Relaxed point defects in Tl2TiO3 (Pnma)

Each is one defect in a periodic cell, named by the atoms that it adds and removes. Nearby atoms may have rearranged, and its site needn't be the most stable one. Unless it was free, the lattice is the bulk crystal's, which may come from another functional.

One interstitial Ti atom (O36Ti13Tl24, charge +4), loosely relaxed in r2SCAN:
73
Lattice="0 0 -9.7429 0 -11.3835 0 -12.5583 0 0" pbc="T T T"
Ti -11.32 -10.426 -9.457
Ti -11.32 -6.651 -9.455
Ti -11.281 -2.847 -9.427
O -11.78 -4.792 -9.341
O -11.778 -0.902 -9.349
O -11.828 -8.539 -8.915
O -2.331 -4.78 -8.857
O -2.332 -0.915 -8.858
O -2.44 -8.538 -8.74
Tl -4.938 -8.539 -8.41
Tl -4.865 -4.691 -8.38
Tl -4.866 -1.007 -8.38
O -10.345 -10.273 -7.79
O -10.347 -6.805 -7.786
O -10.586 -2.843 -7.75
Tl -7.848 -10.758 -7.566
Tl -7.848 -6.323 -7.567
Tl -8.17 -2.849 -7.61
Ti -10.498 -8.539 -7.168
Tl -1.913 -10.478 -7.143
Tl -1.911 -6.603 -7.143
Tl -1.841 -2.849 -7.142
O -4.302 -10.41 -6.815
O -4.3 -6.666 -6.814
O -4.248 -2.846 -6.78
Tl -11.183 -4.711 -6.225
Tl -11.181 -0.976 -6.226
O -9.055 -8.539 -6.059
O -8.733 -4.604 -5.941
O -8.733 -1.093 -5.939
Ti -5.055 -10.436 -5.187
Ti -5.054 -6.641 -5.186
Tl -12.477 -8.546 -5.091
O -5.549 -4.756 -5.09
Ti -5.024 -2.846 -5.13
O -5.549 -0.938 -5.089
O -7.114 -10.418 -4.997
O -5.577 -8.539 -4.999
O -7.114 -6.66 -4.996
Ti -7.546 -8.54 -4.78
Ti -7.501 -4.724 -4.633
Ti -7.501 -0.972 -4.631
O -6.979 -2.848 -4.526
O -3.817 -10.443 -3.859
O -3.819 -6.635 -3.857
O -3.786 -2.846 -3.839
Tl -1.293 -2.847 -3.576
Tl -1.508 -10.404 -3.381
Tl -1.504 -6.676 -3.38
O -8.159 -8.539 -3.122
O -8.22 -4.881 -2.977
O -8.221 -0.815 -2.975
Tl -10.516 -8.536 -2.678
Tl -10.617 -4.722 -2.651
Tl -10.618 -0.974 -2.649
Tl -4.513 -8.538 -2.252
Tl -4.359 -4.735 -2.239
Tl -4.361 -0.956 -2.238
O -1.864 -4.861 -2.055
O -1.865 -0.832 -2.056
O -2.082 -8.542 -1.884
Tl -7.503 -2.847 -1.501
Tl -7.546 -10.409 -1.415
Tl -7.544 -6.667 -1.415
O -10.153 -10.283 -1.021
O -10.151 -6.794 -1.017
O -10.035 -2.851 -0.945
O -0.558 -6.717 -0.453
O -0.599 -2.847 -0.455
O -0.56 -10.361 -0.45
Ti -1.099 -4.756 -0.38
Ti -1.1 -0.939 -0.381
Ti -1.227 -8.539 -0.28

One interstitial Ti atom (O36Ti13Tl24, charge +3, atomic moments summing to 0.7 μB), loosely relaxed in r2SCAN:
73
Lattice="0 0 -9.7429 0 -11.3835 0 -12.5583 0 0" pbc="T T T"
Ti -11.299 -10.456 -9.492
Ti -11.299 -6.62 -9.493
Ti -11.275 -2.847 -9.407
O -11.777 -4.78 -9.338
O -11.773 -0.914 -9.348
O -11.733 -8.537 -8.999
O -2.429 -8.536 -8.739
O -2.342 -4.792 -8.726
O -2.336 -0.907 -8.715
Tl -4.937 -8.538 -8.41
Tl -4.864 -4.655 -8.396
Tl -4.863 -1.041 -8.395
O -10.323 -6.72 -7.851
O -10.329 -10.359 -7.847
O -10.555 -2.843 -7.738
Tl -7.826 -10.768 -7.575
Tl -7.825 -6.311 -7.576
Tl -8.145 -2.849 -7.601
Ti -10.338 -8.538 -7.354
Tl -1.936 -10.468 -7.098
Tl -1.934 -6.609 -7.099
Tl -1.825 -2.854 -7.033
O -4.305 -10.434 -6.846
O -4.302 -6.641 -6.845
O -4.24 -2.847 -6.777
Tl -11.181 -4.744 -6.256
Tl -11.178 -0.948 -6.251
O -8.891 -8.539 -6.178
O -8.719 -4.609 -5.932
O -8.719 -1.086 -5.931
Tl -12.556 -8.548 -5.381
Ti -5.06 -10.445 -5.199
Ti -5.059 -6.631 -5.199
O -5.574 -8.539 -5.084
O -5.552 -4.743 -5.124
Ti -5.027 -2.846 -5.131
O -5.553 -0.951 -5.128
O -7.094 -10.429 -4.925
O -7.094 -6.649 -4.926
Ti -7.538 -8.539 -4.801
Ti -7.497 -4.721 -4.617
Ti -7.497 -0.975 -4.616
O -6.969 -2.847 -4.492
O -3.841 -10.445 -3.877
O -3.84 -6.633 -3.877
O -3.8 -2.845 -3.837
Tl -1.314 -2.846 -3.451
Tl -1.431 -10.484 -3.346
Tl -1.428 -6.601 -3.348
O -8.216 -8.538 -3.153
O -8.231 -4.865 -2.964
O -8.233 -0.832 -2.963
Tl -10.603 -8.538 -2.757
Tl -10.63 -4.692 -2.676
Tl -10.632 -1.003 -2.671
Tl -4.47 -8.538 -2.279
Tl -4.413 -4.738 -2.241
Tl -4.417 -0.953 -2.24
O -2.053 -8.543 -1.871
O -1.965 -4.762 -1.907
O -1.972 -0.934 -1.899
Tl -7.572 -10.391 -1.455
Tl -7.572 -6.686 -1.454
Tl -7.521 -2.847 -1.479
O -10.161 -10.336 -1.085
O -10.161 -6.739 -1.086
O -10.052 -2.851 -0.95
O -0.576 -10.381 -0.407
O -0.573 -6.698 -0.416
Ti -1.212 -8.539 -0.281
Ti -1.139 -4.743 -0.29
O -0.618 -2.848 -0.326
Ti -1.14 -0.953 -0.287
